Relaxed structures: P-3m1 MgCl2(0001) on P-3m1 Er2O2Se(0001)

1 cell of MgCl2(0001) on 1 of Er2O2Se(0001), with [1-210] along [11-20]; the film is strained by +4.2% and +4.2% in the plane and −2.7% along its normal. The learned potential PET-MAD placed the film on the substrate, for up to three pairs of terminations. DFT then relaxed up to 6 Å on each side of the interface, with the rest of the substrate held and the rest of the film rigid, and the same atoms of each slab alone.

The interface (8 Cl, 6 Er, 4 Mg, 6 O and 3 Se atoms), relaxed in r2SCAN+rVV10:
27
Lattice="3.7672 0 0 -1.8836 3.2625 0 0 0 56" pbc="T T F"
O 0 2.175 7.505
Er 1.882 1.087 8.09
Se 0 0.002 10.094
Er -0.004 2.174 12.097
O 1.884 1.087 12.689
O 0 2.175 14.373
Er 1.884 1.087 14.93
Se 0 0 16.887
Er 0 2.175 18.844
O 1.884 1.087 19.401
O 0 2.175 21.084
Er 1.884 1.087 21.641
Se -1.882 3.261 23.604
Er 0.003 2.172 25.559
O 1.886 1.084 26.129
Cl 0.013 2.162 28.709
Mg 1.898 1.074 29.997
Cl -1.869 3.249 31.322
Cl 0.026 2.139 34.399
Mg 1.91 1.051 35.708
Cl -1.857 3.226 37.017
Cl 0.026 2.139 40.088
Mg 1.91 1.051 41.397
Cl -1.857 3.226 42.706
Cl 0.027 2.13 45.783
Mg 1.91 1.04 47.092
Cl -1.857 3.219 48.412

The strained slab of P-3m1 MgCl2(0001) alone (8 Cl and 4 Mg atoms), relaxed in r2SCAN+rVV10:
12
Lattice="3.7672 0 0 -1.8836 3.2625 0 0 0 33.6" pbc="T T F"
Cl 0.031 2.123 6.947
Mg 1.913 1.036 8.265
Cl -1.853 3.211 9.574
Cl 0.038 2.121 12.64
Mg 1.921 1.033 13.949
Cl -1.846 3.208 15.258
Cl 0.038 2.121 18.33
Mg 1.921 1.033 19.638
Cl -1.846 3.208 20.948
Cl 0.038 2.112 24.024
Mg 1.921 1.022 25.334
Cl -1.846 3.201 26.653
